Relaxed structures: P21/m Ir4Si5(001) on P63/mmc YCuO2(10-10)

2 cells of Ir4Si5(001) on 1 of YCuO2(10-10), with [010] along [1-210]; the film is strained by −2.6% and −3.7% in the plane and +1.8% along its normal. The learned potential PET-MAD placed the film on the substrate, for up to three pairs of terminations. DFT then relaxed up to 6 Å on each side of the interface, with the rest of the substrate held and the rest of the film rigid, and the same atoms of each slab alone.

The interface (12 Cu, 16 Ir, 24 O, 20 Si and 12 Y atoms), relaxed in r2SCAN+rVV10:
84
Lattice="3.5188 0 0 0 11.3472 0 0 0 43.2" pbc="T T F"
O 0.004 1.032 6.515
Cu 0.005 2.835 6.548
O 3.514 4.636 6.519
Y 1.762 0.182 7.442
Y 1.755 5.492 7.443
O 3.517 6.703 8.414
O 0.005 10.316 8.415
Cu 0.002 8.51 8.507
O 1.761 1.027 9.476
Cu 1.76 2.837 9.467
O 1.759 4.646 9.477
Y 3.518 5.713 10.462
Y 0.001 11.309 10.462
O 1.759 6.698 11.482
Cu 1.759 8.51 11.482
O 1.759 10.323 11.482
O 0 1.024 12.497
Cu 0 2.837 12.497
O 0 4.649 12.497
Y 1.759 0 13.513
Y 1.759 5.674 13.513
O 0 6.698 14.529
Cu 0 8.51 14.529
O 0 10.323 14.529
O 1.759 1.024 15.545
Cu 1.759 2.837 15.545
O 1.759 4.649 15.545
Y 0 0 16.561
Y 0 5.674 16.561
O 1.759 6.698 17.576
Cu 1.759 8.51 17.576
O 1.759 10.323 17.576
O 0 1.082 18.534
Cu 0 2.903 18.634
O 0 4.73 18.69
Y 1.76 0.016 19.578
Y 1.76 5.793 19.655
O 0 6.876 20.708
Cu 0 8.704 20.734
O 0 10.516 20.757
O 1.76 1.327 21.295
Cu 1.76 3.122 21.481
O 1.76 4.904 21.8
Y 0 0.57 22.592
Y 0 5.98 22.722
O 1.76 7.069 23.623
O 1.76 1.466 23.763
Cu 1.76 9.786 24.297
Si 1.76 7.31 25.261
Si 1.76 1.61 25.373
Si 0.001 10.298 25.814
Si 0.001 4.564 26.1
Ir 0 6.776 26.706
Ir 0.001 1.094 26.816
Ir 1.76 9.038 26.816
Ir 1.76 3.361 26.878
Si 1.76 5.532 27.875
Si 1.76 11.167 27.856
Si 0.001 8.345 28.622
Si 0.001 2.653 28.698
Ir 0.001 0.458 29.616
Ir 0.001 6.142 29.584
Ir 1.76 9.582 29.631
Ir 1.76 3.921 29.65
Si 1.76 1.71 30.528
Si 1.76 7.389 30.516
Si 0.001 4.489 31.352
Si 0.001 10.162 31.352
Ir 0.001 1.043 32.448
Ir 1.758 3.227 32.417
Ir 0.001 6.717 32.448
Ir 1.758 8.9 32.417
Si 1.761 5.426 33.081
Si 1.761 11.1 33.081
Si 3.518 2.837 34.1
Si 3.518 8.511 34.1
Si 0.001 0.295 34.844
Si 0.001 5.969 34.844
Ir 1.759 4.419 35.205
Ir 1.759 10.093 35.205
Ir 3.518 2.098 36.292
Ir 3.518 7.772 36.292
Si 1.76 0.634 36.692
Si 1.76 6.308 36.692

The strained slab of P21/m Ir4Si5(001) alone (16 Ir and 20 Si atoms), relaxed in r2SCAN+rVV10:
36
Lattice="3.5188 0 0 0 11.3472 0 0 0 25.6" pbc="T T F"
Si 1.761 1.617 7.101
Si 1.761 7.289 7.102
Si 0.001 4.612 7.98
Si 0.001 10.285 7.981
Ir 0.001 1.153 8.644
Ir 0.001 6.826 8.644
Ir 1.761 3.368 8.716
Ir 1.761 9.041 8.716
Si 1.761 5.553 9.731
Si 1.761 11.226 9.731
Si 0.001 2.707 10.538
Si 0.001 8.38 10.538
Ir 0.001 0.512 11.485
Ir 1.761 3.958 11.507
Ir 0.001 6.186 11.485
Ir 1.761 9.632 11.507
Si 1.761 1.764 12.405
Si 1.761 7.437 12.405
Si 0.001 4.544 13.23
Si 0.001 10.218 13.23
Ir 0.002 1.099 14.325
Ir 1.759 3.282 14.295
Ir 0.002 6.772 14.325
Ir 1.759 8.956 14.295
Si 1.762 5.482 14.958
Si 1.762 11.155 14.958
Si 0 2.893 15.977
Si 0 8.566 15.977
Si 0.002 0.351 16.722
Si 0.002 6.025 16.722
Ir 1.759 4.475 17.083
Ir 1.759 10.149 17.083
Ir 0 2.154 18.17
Ir 0 7.827 18.17
Si 1.761 0.69 18.569
Si 1.761 6.363 18.569

The interface (12 Cu, 16 Ir, 24 O, 20 Si and 12 Y atoms), relaxed in r2SCAN+rVV10:
84
Lattice="3.5188 0 0 0 11.3472 0 0 0 44.8" pbc="T T F"
O 0.004 1.032 7.202
Cu 0.005 2.835 7.235
O 3.514 4.636 7.205
Y 1.762 0.182 8.129
Y 1.755 5.492 8.13
O 3.517 6.703 9.101
O 0.005 10.316 9.102
Cu 0.002 8.51 9.194
O 1.761 1.027 10.163
Cu 1.76 2.837 10.154
O 1.759 4.646 10.164
Y 3.518 5.713 11.149
Y 0.001 11.309 11.149
O 1.759 6.698 12.169
Cu 1.759 8.51 12.169
O 1.759 10.323 12.169
O 0 1.024 13.184
Cu 0 2.837 13.184
O 0 4.649 13.184
Y 1.759 0 14.2
Y 1.759 5.674 14.2
O 0 6.698 15.216
Cu 0 8.51 15.216
O 0 10.323 15.216
O 1.759 1.024 16.232
Cu 1.759 2.837 16.232
O 1.759 4.649 16.232
Y 0 0 17.248
Y 0 5.674 17.248
O 1.759 6.698 18.263
Cu 1.759 8.51 18.263
O 1.759 10.323 18.263
O 0 1.031 19.267
Cu 0 2.856 19.329
O 0 4.683 19.331
Y 1.76 5.748 20.312
Y 1.76 11.318 20.3
O 0 6.822 21.345
Cu 0.001 8.637 21.412
O 0 10.443 21.508
O 1.76 1.243 22.05
Cu 1.76 3.033 22.149
O 1.76 4.817 22.394
Y 0.001 0.466 23.354
Y 0.001 5.84 23.369
O 1.76 6.909 24.352
O 1.76 1.213 24.549
Cu 1.761 8.936 25.086
Si 1.76 6.214 25.926
Si 1.76 0.503 26.037
Ir 0.001 4.708 26.424
Ir 0.001 10.34 26.378
Ir 1.761 7.981 27.589
Ir 1.761 2.369 27.658
Si 0.001 0.779 27.904
Si 0.001 6.456 27.929
Si 0.001 9.61 28.632
Si 0.001 3.881 28.689
Si 1.761 1.307 29.712
Si 1.761 6.988 29.706
Ir 0.001 0.029 30.342
Ir 0.001 5.696 30.329
Ir 1.761 3.502 30.401
Ir 1.761 9.185 30.361
Si 0.002 2.232 31.462
Si 0.002 7.905 31.462
Si 1.76 4.993 32.257
Si 1.76 10.667 32.257
Ir 3.518 0.563 33.188
Ir 1.758 2.786 33.153
Ir 3.518 6.237 33.188
Ir 1.758 8.459 33.153
Si 0.002 4.042 34.133
Si 0.002 9.715 34.133
Si 1.758 1.185 34.959
Si 1.758 6.859 34.959
Ir 1.76 3.421 35.943
Ir 1.76 9.094 35.943
Ir 3.517 5.61 36.025
Ir 3.517 11.283 36.025
Si 0.001 2.155 36.682
Si 0.001 7.828 36.682
Si 1.755 5.074 37.643
Si 1.755 10.748 37.643

The strained slab of P21/m Ir4Si5(001) alone (16 Ir and 20 Si atoms), relaxed in r2SCAN+rVV10:
36
Lattice="3.5188 0 0 0 11.3472 0 0 0 25.6" pbc="T T F"
Si 1.765 0.44 7.004
Si 1.765 6.114 7.004
Ir 0.006 4.658 7.402
Ir 0.006 10.332 7.402
Ir 1.765 2.324 8.528
Ir 1.765 7.998 8.528
Si 0.006 0.776 8.867
Si 0.006 6.449 8.867
Si 0.006 3.886 9.598
Si 0.006 9.559 9.598
Si 1.765 1.313 10.637
Si 1.765 6.987 10.637
Ir 0.006 0.028 11.255
Ir 1.766 3.506 11.288
Ir 0.006 5.702 11.255
Ir 1.766 9.18 11.288
Si 0.006 2.231 12.382
Si 0.006 7.905 12.382
Si 1.764 4.993 13.176
Si 1.764 10.667 13.176
Ir 0.004 0.563 14.107
Ir 1.763 2.785 14.073
Ir 0.004 6.236 14.107
Ir 1.763 8.459 14.073
Si 0.006 4.041 15.052
Si 0.006 9.715 15.052
Si 1.763 1.185 15.879
Si 1.763 6.858 15.879
Ir 1.765 3.421 16.862
Ir 0.003 5.609 16.945
Ir 1.765 9.094 16.862
Ir 0.003 11.283 16.945
Si 0.005 2.154 17.601
Si 0.005 7.828 17.601
Si 1.76 5.074 18.562
Si 1.76 10.747 18.562

The interface (12 Cu, 16 Ir, 24 O, 20 Si and 12 Y atoms), relaxed in r2SCAN+rVV10:
84
Lattice="3.5188 0 0 0 11.3472 0 0 0 43.2" pbc="T T F"
O 0.004 1.032 6.798
Cu 0.005 2.835 6.831
O 3.514 4.636 6.801
Y 1.762 0.182 7.725
Y 1.755 5.492 7.726
O 3.517 6.703 8.697
O 0.005 10.316 8.698
Cu 0.002 8.51 8.79
O 1.761 1.027 9.759
Cu 1.76 2.837 9.75
O 1.759 4.646 9.76
Y 3.518 5.713 10.745
Y 0.001 11.309 10.745
O 1.759 6.698 11.765
Cu 1.759 8.51 11.765
O 1.759 10.323 11.765
O 0 1.024 12.78
Cu 0 2.837 12.78
O 0 4.649 12.78
Y 1.759 0 13.796
Y 1.759 5.674 13.796
O 0 6.698 14.812
Cu 0 8.51 14.812
O 0 10.323 14.812
O 1.759 1.024 15.828
Cu 1.759 2.837 15.828
O 1.759 4.649 15.828
Y 0 0 16.844
Y 0 5.674 16.844
O 1.759 6.698 17.859
Cu 1.759 8.51 17.859
O 1.759 10.323 17.859
O 0 1.017 18.895
Cu 0 2.833 18.903
O 3.518 4.651 18.874
Y 1.759 5.703 19.88
Y 1.759 11.31 19.897
O 0 10.284 20.923
O 3.518 6.654 21.006
Cu 3.518 8.467 20.957
Cu 1.759 2.737 21.774
O 1.758 4.517 21.754
O 1.759 0.962 21.946
Y 3.518 5.416 22.892
Y 3.518 11.284 22.939
O 1.759 10.047 23.489
O 1.758 6.368 23.861
Cu 1.758 8.233 24.102
Ir 1.758 4.842 25.512
Si 3.517 3.199 25.616
Ir 1.758 10.507 25.586
Si 3.518 8.662 25.815
Si 3.518 0.733 26.316
Si 3.517 6.334 26.556
Si 1.758 3.693 27.512
Si 1.758 9.371 27.604
Ir 1.758 0.226 28.231
Ir 3.518 2.396 28.166
Ir 1.758 5.896 28.291
Ir 3.517 8.096 28.276
Si 3.517 4.591 29.279
Si 3.517 10.331 29.297
Si 1.757 1.739 30.113
Si 1.757 7.415 30.147
Ir 3.516 2.997 31.042
Ir 1.758 5.223 31.048
Ir 3.516 8.671 31.042
Ir 1.758 10.896 31.048
Si 0.001 0.808 31.977
Si 0.001 6.482 31.977
Si 1.76 3.586 32.817
Si 1.76 9.26 32.817
Ir 1.761 0.169 33.822
Ir 3.518 2.335 33.832
Ir 1.761 5.842 33.822
Ir 3.518 8.008 33.832
Si 0.003 4.575 34.5
Si 0.003 10.249 34.5
Si 1.759 1.81 35.703
Si 1.759 7.483 35.703
Si 1.759 5.119 36.409
Si 1.759 10.792 36.409
Ir 3.516 3.507 36.453
Ir 3.516 9.18 36.453

The strained slab of P21/m Ir4Si5(001) alone (16 Ir and 20 Si atoms), relaxed in r2SCAN+rVV10:
36
Lattice="3.5188 0 0 0 11.3472 0 0 0 24" pbc="T T F"
Si 3.516 3.176 6.644
Ir 1.757 4.8 6.568
Si 3.516 8.85 6.644
Ir 1.757 10.474 6.568
Si 3.516 0.736 7.347
Si 3.516 6.41 7.347
Si 1.757 3.71 8.535
Si 1.757 9.383 8.535
Ir 1.757 0.248 9.238
Ir 3.516 2.422 9.172
Ir 1.757 5.922 9.238
Ir 3.516 8.096 9.172
Si 3.516 4.651 10.244
Si 3.516 10.325 10.244
Si 1.756 1.751 11.089
Si 1.756 7.425 11.089
Ir 3.515 3.005 12
Ir 1.757 5.232 12.006
Ir 3.515 8.679 12
Ir 1.757 10.905 12.006
Si 0 0.817 12.935
Si 0 6.49 12.935
Si 1.758 3.595 13.775
Si 1.758 9.268 13.775
Ir 1.76 0.177 14.78
Ir 3.517 2.343 14.789
Ir 1.76 5.851 14.78
Ir 3.517 8.017 14.789
Si 0.001 4.584 15.458
Si 0.001 10.257 15.458
Si 1.758 1.818 16.661
Si 1.758 7.492 16.661
Ir 3.515 3.515 17.411
Si 1.758 5.127 17.367
Ir 3.515 9.189 17.411
Si 1.758 10.801 17.367
